Relaxed structures: amorphous In56Sn26Si18 oxide

A learned potential made each cell by melting and quenching, and DFT then relaxed it at 0 K.

A cell of the glass, with its volume free (In20O62Si7Sn9), relaxed in r2SCAN+rVV10:
98
Lattice="10.8951 0 0 0 10.8951 0 0 0 10.8951" pbc="T T T"
O 1.75 3.006 0.048
Si 8.877 1.227 0.378
O 4.499 1.748 0.543
O 7.263 1.423 0.583
In 10.661 3.948 0.801
In 7.635 8.831 0.843
O 1.353 5.321 1.015
O 4.042 4.614 1.144
Sn 4.674 6.642 1.119
O 4.022 8.573 1.245
In 5.79 3.096 1.313
O 2.045 0.378 1.548
In 0.272 7.01 1.668
O 9.577 1.207 1.838
O 9.158 7.789 1.906
O 6.393 7.41 2.003
O 9.629 5.079 2.292
O 0.814 8.801 2.502
O 6.531 4.47 2.712
In 2.791 9.54 2.66
O 7.68 10.12 2.702
In 0.652 1.292 2.825
In 2.539 4.645 2.834
O 0.795 3.37 2.879
In 7.902 6.258 2.923
O 3.857 6.39 2.991
O 6.089 2.092 3.317
In 8.053 1.164 3.449
In 9.714 9.178 3.435
O 4.633 10.419 3.39
O 0.965 6.038 3.54
O 4.149 3.393 3.841
O 10.379 0.14 4.065
Si 5.851 3.754 4.08
In 6.292 9.149 4.112
Sn 4.198 1.311 4.168
O 9.194 2.719 4.234
Sn 10.347 4.529 4.194
O 2.234 0.923 4.276
O 8.117 8.117 4.458
Si 4.329 6.383 4.568
O 8.523 5.427 4.722
O 2.47 8.968 4.747
O 5.572 5.358 4.819
O 4.899 7.81 5.003
Sn 1.426 7.224 5.229
O 2.986 5.86 5.272
O 10.774 8.647 5.308
O 6.724 3.388 5.423
In 0.999 10.519 5.564
O 7.655 0.873 5.652
O 0.145 3.406 5.847
O 10.753 6.066 5.782
O 4.927 1.428 5.972
O 5.818 9.929 6.071
Sn 9.291 2.214 6.196
Sn 7.235 5.101 6.29
In 9.193 7.766 6.354
Si 6.223 0.576 6.501
In 3.841 8.966 6.54
O 10.468 0.669 6.7
O 7.376 6.938 6.955
O 2.123 7.653 7.08
O 8.888 4.133 7.182
O 2.385 10.461 7.198
In 0.048 4.817 7.401
O 8.354 9.392 7.559
O 6.413 0.742 8.083
O 6.516 4.691 8.139
O 8.808 1.809 8.176
O 10.035 6.761 8.175
O 4.801 8.281 8.242
O 0.12 9.556 8.279
Sn 9.475 10.804 8.355
In 6.824 8.319 8.478
Si 1.554 10.286 8.611
O 1.338 5.161 8.91
In 1.405 7.307 8.982
In 8.267 3.586 9.177
O 4.151 4.196 9.206
O 1.225 0.769 9.395
Si 5.617 4.799 9.481
O 3.873 0.08 9.627
O 2.116 9.139 9.629
Si 9.524 6.723 9.738
In 5.82 0.717 10.035
O 8.201 7.622 9.992
In 4.108 8.902 10.085
O 9.375 5.141 10.156
O 5.736 6.215 10.296
O 6.265 9.517 10.334
O 6.521 3.707 10.36
Sn 2.663 4.741 10.386
O 9.065 10.77 10.374
O 3.118 6.736 10.457
O 10.813 7.338 10.526
O 9.521 2.585 10.622
Sn 2.654 1.232 10.748

A cell of the glass, with its volume free (In20O62Si6Sn10), relaxed in r2SCAN+rVV10:
98
Lattice="10.7445 0 0 0 10.7445 0 0 0 10.7445" pbc="T T T"
O 4.615 1.667 0.177
O 10.619 3.781 0.213
O 2.321 2.483 0.347
Si 2.904 0.778 0.529
Sn 8.559 3.04 0.518
O 7.651 10.433 0.555
O 9.723 1.389 0.695
In 4.028 8.571 0.705
In 9.727 5.866 0.796
O 5.175 4.472 0.906
O 5.694 7.065 0.945
In 7.271 8.427 1.038
O 1.458 0.297 1.135
O 7.093 2.061 1.492
Sn 1.54 4.074 1.499
O 3.839 10.491 1.552
O 9.053 7.6 1.771
In 5.244 2.641 2.107
O 0.559 5.708 2.077
O 8.823 4.179 2.234
O 3.702 7.395 2.447
Sn 4.943 5.815 2.499
In 0.185 0.807 2.614
O 0.773 8.498 2.618
In 7.648 0.388 2.745
O 9.472 10.017 2.772
O 3.334 2.142 2.866
O 2.924 4.857 2.891
Si 9.941 8.455 2.9
O 6.684 9.256 2.894
O 0.479 3.086 2.998
In 1.862 6.874 3.176
Si 9.624 3.341 3.389
O 9.118 1.806 3.463
In 3.529 0.16 3.644
O 5.797 1.162 3.574
O 5.357 4.111 3.667
O 6.453 6.473 3.742
O 1.538 0.699 4.323
O 9.595 7.813 4.365
In 3.13 3.414 4.477
O 4.077 9.18 4.608
O 9.217 4.196 4.729
In 7.104 4.698 4.735
In 6.113 8.39 4.741
Si 5.897 1.261 5.208
O 1.796 6.728 5.256
O 1.297 9.186 5.44
O 6.813 10.709 5.504
O 4.294 1.242 5.583
Si 0.904 0.037 5.703
O 10.085 0.358 5.73
O 6.653 2.594 5.759
O 1.511 3.609 5.874
O 4.604 6.964 5.893
Sn 0.061 7.607 5.942
Sn 3.079 8.274 6.154
O 3.89 3.979 6.343
In 10.189 4.155 6.63
O 7.166 8.367 6.595
In 8.468 10.181 6.641
O 6.819 4.973 6.776
O 9.864 6.179 6.952
O 1.765 0.294 7.058
Sn 4.922 5.525 7.219
Si 2.372 3.924 7.285
O 9.955 8.859 7.277
O 4.146 9.409 7.469
In 3.71 0.755 7.633
O 8.923 2.954 7.637
O 1.666 7.844 7.73
Sn 6.977 2.989 7.784
O 2.941 5.393 7.961
O 5.636 1.378 8.205
O 0.89 4.108 8.178
O 2.877 2.684 8.325
In 6.002 8.631 8.295
In 9.335 7.475 8.676
O 7.788 10.426 8.665
O 5.553 4.153 8.815
O 5.099 6.787 8.772
O 0.002 0.722 8.922
In 1.319 9.663 9.005
Sn 1.883 6.453 9.334
In 0.743 2.502 9.498
O 2.857 0.226 9.701
O 7.537 2.212 9.695
O 7.579 7.561 9.737
O 10.707 6.368 9.762
Sn 6.24 0.661 10.046
In 3.941 3.546 10.027
O 10.263 9.025 10.015
In 6.339 5.768 10.138
O 5.446 9.536 10.133
Sn 9.286 10.725 10.058
O 2.439 8.122 10.252
O 8.153 4.886 10.516
O 2.55 5.061 10.673

A cell of the glass, with its volume free (In20O62Si7Sn9), relaxed in r2SCAN+rVV10:
98
Lattice="10.8252 0 0 0 10.8252 0 0 0 10.8252" pbc="T T T"
O 8.855 6.5 0.312
Sn 6.345 2.794 0.38
O 1.048 5.482 0.374
O 5.065 5.882 0.366
Sn 3.165 0.805 0.607
O 7.091 8.331 0.622
O 1.338 10.581 0.615
O 9.837 1.433 0.694
O 5.896 10.659 0.722
In 0.349 3.195 0.776
O 7.573 4.309 0.793
Sn 2.213 8.738 0.905
In 3.16 5.361 1.215
In 6.895 6.302 1.246
Si 6.807 9.658 1.546
In 10.217 10.281 1.462
O 2.188 3.557 1.718
In 10.348 6.302 1.71
O 0.403 8.271 1.725
O 3.534 9.897 1.808
O 3.121 7.292 1.967
O 8.157 10.383 2.2
O 6.433 2.255 2.324
O 10.369 4.373 2.38
O 3.562 1.691 2.453
O 6.169 8.85 2.86
In 8.2 1.588 3.111
O 3.914 4.568 3.071
Si 2.998 3.14 3.153
O 6.857 5.879 3.267
O 9.338 7.478 3.305
In 4.143 8.492 3.369
O 10.746 10.173 3.537
O 10.137 1.859 3.578
In 5.221 1.31 3.85
O 1.176 6.496 3.893
Sn 0.317 8.298 3.869
O 1.625 3.121 4.116
O 8.532 3.814 4.238
In 7.506 7.861 4.17
Sn 10.539 3.745 4.283
Si 7.395 4.905 4.488
O 4.337 10.366 4.52
O 2.241 8.897 4.648
O 3.93 2.701 4.669
O 7.086 0.954 4.753
O 4.731 7.216 4.984
In 0.035 0.661 5.136
O 6.233 3.989 5.146
In 4.483 5.129 5.079
O 7.759 6.151 5.511
Si 3.029 10.108 5.451
O 2.067 0.564 5.667
O 10.536 5.113 5.85
Sn 1.36 6.246 5.85
O 6.95 8.883 5.821
O 10.678 7.958 5.874
O 2.672 4.812 5.991
O 0.136 2.512 6.146
In 2.394 2.684 6.14
O 9.509 10.328 6.258
In 7.393 10.766 6.597
O 3.699 9.551 6.831
In 5.352 8.123 6.854
In 9.066 6.209 7.041
Si 10.304 9.111 7.062
O 5.229 5.166 7.236
In 6.368 3.396 7.331
O 6.223 1.371 7.571
O 1.804 6.938 7.63
O 8.387 4.176 7.733
O 0.785 9.659 7.761
O 3.399 2.537 7.943
O 9.174 8.247 7.853
In 10.183 3.03 8.017
O 6.631 9.616 8.376
O 1.249 3.981 8.459
In 2.615 8.97 8.501
O 9.592 1.168 8.635
O 4.454 7.547 8.602
O 10.107 5.93 8.793
O 7.195 6.471 9.039
Si 2.608 3.258 9.139
Sn 5.138 5.731 9.157
Sn 1.222 5.944 9.269
In 5.58 0.291 9.409
O 6.255 3.953 9.442
In 7.976 8.452 9.561
O 3.243 4.734 9.683
Sn 8.43 4.957 9.799
O 3.581 10.398 9.79
O 1.902 7.769 10.046
Si 9.035 0.922 10.123
O 9.822 3.569 10.056
O 7.493 1.487 10.199
O 1.991 2.272 10.299
O 9.097 10.1 10.393
O 4.645 1.986 10.557

A cell of the glass, with its volume free (In22O65Si6Sn10), relaxed in r2SCAN+rVV10:
103
Lattice="11.0314 0 0 0 11.0314 0 0 0 11.0314" pbc="T T T"
O 5.808 1.606 0.114
In 2.209 7.361 0.218
O 0.194 8.012 0.175
Sn 9.622 0.024 0.302
O 2.743 0.862 0.629
O 4.796 8.823 0.693
In 1.269 2.58 0.845
In 4.578 4.706 0.86
O 7.616 10.934 0.992
O 2.082 9.37 1.184
O 10.318 1.717 1.254
Si 6.584 1.095 1.472
In 9.105 3.613 1.62
O 0.063 4.415 1.736
Si 5.367 8.046 2.043
O 6.953 8.434 2.002
In 3.677 10.417 2.024
O 5.224 6.4 2.061
O 7.51 2.203 2.196
O 10.098 10.216 2.17
O 1.752 6.887 2.305
In 0.185 8.343 2.33
O 5.5 0.428 2.479
O 4.834 3.783 2.715
O 1.537 2.277 2.925
O 7.737 4.697 3.089
O 4.42 8.721 3.196
In 10.672 0.987 3.284
In 8.305 9.469 3.335
O 9.52 7.774 3.4
Sn 0.598 4.107 3.605
O 9.899 2.931 3.71
Sn 5.784 5.288 3.818
In 3.526 2.602 3.925
O 1.291 9.204 3.929
O 3.427 0.345 3.989
O 2.443 4.407 4.222
In 2.591 7.513 4.158
In 7.879 2.615 4.313
O 8.871 0.489 4.387
In 8.849 6.094 4.479
O 4.297 6.511 4.724
O 6.887 6.709 4.723
O 6.78 9.473 4.708
In 5.427 10.968 4.746
O 10.721 5.251 4.919
O 6.121 1.823 5.097
O 0.644 0.861 5.185
Sn 2.058 10.427 5.243
O 5.097 4.262 5.439
O 8.065 4.323 5.673
In 5.558 7.994 5.688
O 3.463 9.06 5.685
O 3.383 2.155 5.994
O 1.776 6.673 6.001
In 3.234 5.156 6.083
In 9.704 0.393 6.366
O 9.59 6.885 6.493
O 10.208 9.467 6.483
In 5.33 2.804 6.832
Sn 0.227 5.682 6.904
O 5.521 10.11 6.89
Sn 1.658 1.884 7.04
O 1.455 3.953 6.972
O 2.114 10.885 7.188
O 7.835 0.345 7.306
Si 8.13 4.377 7.282
Si 9.417 8.313 7.258
O 7.803 8.679 7.399
O 10.742 1.737 7.56
O 4.738 7.582 7.578
Si 6.964 10.066 7.674
O 7.446 2.99 7.781
O 9.695 4.452 7.803
In 3.608 9.35 7.878
O 3.951 4.625 8.025
O 7.329 5.567 8.082
O 5.194 1.818 8.574
O 1.084 5.928 8.716
O 10.077 8.019 8.717
O 2.472 2.284 8.833
In 5.033 6.175 9.003
In 7.075 1.46 9.249
In 10.042 2.869 9.209
Sn 2.229 4.361 9.191
O 6.633 10.289 9.259
O 2.334 8.547 9.435
O 3.706 10.755 9.538
O 8.951 1.223 9.879
Sn 3.956 1.639 10.11
Sn 7.678 5.516 10.098
O 6.522 7.181 10.141
O 0.258 0.09 10.227
O 0.632 3.58 10.202
O 5.899 4.602 10.331
Si 9.891 7.881 10.31
Sn 1.957 10.256 10.406
O 3.368 5.87 10.48
O 8.612 3.82 10.624
O 8.979 9.183 10.741
O 9.2 6.52 10.794
In 6.832 9.074 10.923
O 3.228 3.355 11.014

A cell of the glass, with its volume free (In20O62Si7Sn9), relaxed in r2SCAN+rVV10:
98
Lattice="10.7481 0 0 0 10.7481 0 0 0 10.7481" pbc="T T T"
O 4.694 9.735 0.137
O 3.736 1.371 0.228
In 10.625 9.541 0.412
O 3.791 7.141 0.462
In 10.633 4.432 0.556
O 9.075 5.828 0.647
O 8.863 10.532 0.831
Sn 2.861 9.919 0.862
Si 3.252 5.695 0.963
O 1.27 0.313 1.071
O 6.701 3.106 1.135
O 1.639 5.686 1.21
O 6.724 7.895 1.629
O 10.146 8.066 1.805
In 4.78 1.617 2.114
Sn 8.511 6.944 2.241
O 0.063 3.322 2.295
O 4.13 5.423 2.296
O 6.465 0.433 2.531
In 8.669 0.86 2.544
O 2.415 8.539 2.461
In 1.355 1.688 2.743
O 3.106 2.74 2.733
Si 6.964 3.603 2.702
O 7.156 5.193 2.69
In 0.889 7.042 2.821
O 3.509 10.712 2.817
O 8.347 2.876 3.208
In 5.661 6.608 3.153
O 9.886 5.834 3.309
O 10.616 0.463 3.401
O 4.876 8.57 3.423
O 5.684 3.012 3.548
O 8.544 9.744 3.549
Si 3.39 9.249 3.58
Sn 6.617 9.553 3.758
Sn 9.986 3.944 4.022
In 3.329 4.437 3.99
O 7.556 7.455 4.031
O 1.836 5.851 4.241
O 0.825 2.905 4.74
O 0.101 8.107 4.684
O 4.898 5.689 4.789
Sn 10.018 10.04 4.947
O 2.845 9.047 5.062
O 5.866 10.542 5.334
O 8.79 0.919 5.361
O 3.075 1.077 5.504
In 5.035 1.886 5.469
O 8.877 4.712 5.486
In 9.064 6.878 5.669
In 1.786 7.249 5.803
O 3.62 3.545 5.863
O 5.876 7.638 6.14
Si 4.966 6.304 6.31
O 6.797 2.428 6.363
Sn 1.949 2.571 6.352
O 8.992 8.874 6.419
O 0.516 10.673 6.427
Si 8.05 1.39 6.688
O 3.442 6.541 6.797
In 2.611 10.307 6.827
O 0.187 6.337 6.934
In 7.692 4.234 7.173
O 5.704 5.101 7.164
In 6.198 9.317 7.174
O 0.695 3.719 7.473
O 7.519 0.188 7.65
O 8.953 2.417 7.611
O 8.17 6.258 7.592
O 1.721 8.554 7.591
In 10.492 9.184 7.868
O 4.431 10.31 7.862
Si 0.561 5.239 8.075
O 2.013 1.592 8.184
O 4.571 2.793 8.741
In 10.563 2.095 8.914
O 1.881 5.587 8.923
O 4.772 7.185 8.882
In 2.759 7.445 9.032
O 10.226 0.054 9.207
In 5.303 5.014 9.186
O 10.099 5.072 9.181
O 7.146 3.908 9.299
O 6.727 9.078 9.269
In 5.066 0.713 9.408
Sn 8.61 6.472 9.511
O 9.53 8.269 9.552
In 8.177 10.462 9.663
Sn 2.898 2.825 9.761
O 6.902 1.355 10.085
O 6.741 6.278 10.245
O 1.752 8.857 10.322
Si 7.529 2.829 10.445
O 1.068 2.989 10.358
O 9.133 2.739 10.624
O 3.741 4.537 10.621
Sn 5.654 7.955 10.561

A cell of the glass, with its volume free (In20O62Si6Sn10), relaxed in r2SCAN+rVV10:
98
Lattice="10.9584 0 0 0 10.9584 0 0 0 10.9584" pbc="T T T"
O 4.548 3.452 0.043
O 0.029 5.119 0.074
Sn 6.943 7.344 0.111
O 6.009 5.619 0.424
O 8.706 8.4 0.367
In 1.73 9.853 0.458
Si 10.128 3.841 0.631
O 0.449 8.053 0.553
In 2.532 2.759 0.707
O 10.865 2.402 0.935
O 10.472 10.671 0.928
O 5.106 0.394 1.123
Sn 1.581 6.344 1.057
O 3.483 6.942 1.07
O 5.835 8.716 1.128
O 7.323 2.059 1.173
O 1.936 4.506 1.74
In 5.353 2.415 1.811
Si 10.663 1.033 1.881
In 6.88 10.734 1.916
O 9.501 4.367 2.029
In 9.83 8.466 2.138
O 2.55 9.219 2.308
O 3.484 2.394 2.499
Sn 4.303 8.18 2.466
O 1.129 1.046 2.611
O 0.496 6.825 2.803
O 9.386 1.156 2.896
In 8.129 2.923 2.914
O 6.249 4.072 2.911
O 5.748 6.779 3.031
O 8.003 9.499 3.074
O 8.774 6.913 3.193
In 2.624 3.861 3.624
O 10.809 9.646 3.57
O 6.61 1.398 3.758
Si 5.664 5.299 3.798
Sn 10.254 5.479 3.831
O 5.326 9.303 3.869
In 1.455 8.476 4.069
Sn 7.247 7.87 4.297
O 3.339 7.519 4.373
In 1.484 0.55 4.524
O 9.217 3.743 4.48
O 4.213 4.964 4.466
O 1.122 4.888 4.647
In 9.152 10.563 4.555
O 6.807 5.765 4.9
O 2.48 2.264 4.986
O 2.558 9.959 5.251
Si 6.602 1.669 5.38
O 8.66 8.754 5.539
O 10.649 0.547 5.702
O 6.615 3.231 5.732
O 9.529 5.964 5.67
Sn 4.267 8.944 5.676
O 8.024 0.964 5.892
Sn 8.068 4.578 5.922
In 2.46 6.195 5.861
O 0.892 7.597 5.914
O 6.081 8.052 5.979
O 5.311 1.095 6.193
In 2.377 2.877 6.836
In 9.974 7.665 6.767
Sn 9.651 1.582 7.081
O 3.764 7.352 7.182
O 8.928 3.423 7.397
O 2.357 4.785 7.362
O 4.527 9.921 7.417
O 7.478 5.67 7.546
Si 4.715 0.538 7.601
In 5.809 6.845 7.629
O 0.561 2.121 7.706
O 3.22 1.252 7.869
O 10.245 5.716 8.425
O 9.595 8.535 8.6
O 8.912 0.918 8.78
O 5.612 0.799 8.937
Sn 8.479 4.678 8.98
In 1.052 4.795 8.975
O 4.734 5.505 9.095
Sn 1.573 1.105 9.176
O 5.894 8.037 9.444
O 0.577 10.404 9.439
O 6.679 3.72 9.506
In 3.638 7.351 9.538
O 1.823 3.068 9.725
O 1.818 6.472 9.911
In 7.343 1.732 10.018
In 10.177 7.165 10.039
In 9.418 10.175 9.955
O 3.367 9.278 10.163
O 9.187 3.384 10.337
Si 5.444 4.588 10.263
O 8.353 6.142 10.291
In 5.258 10.127 10.346
O 7.455 10.674 10.72
O 2.462 0.808 10.925
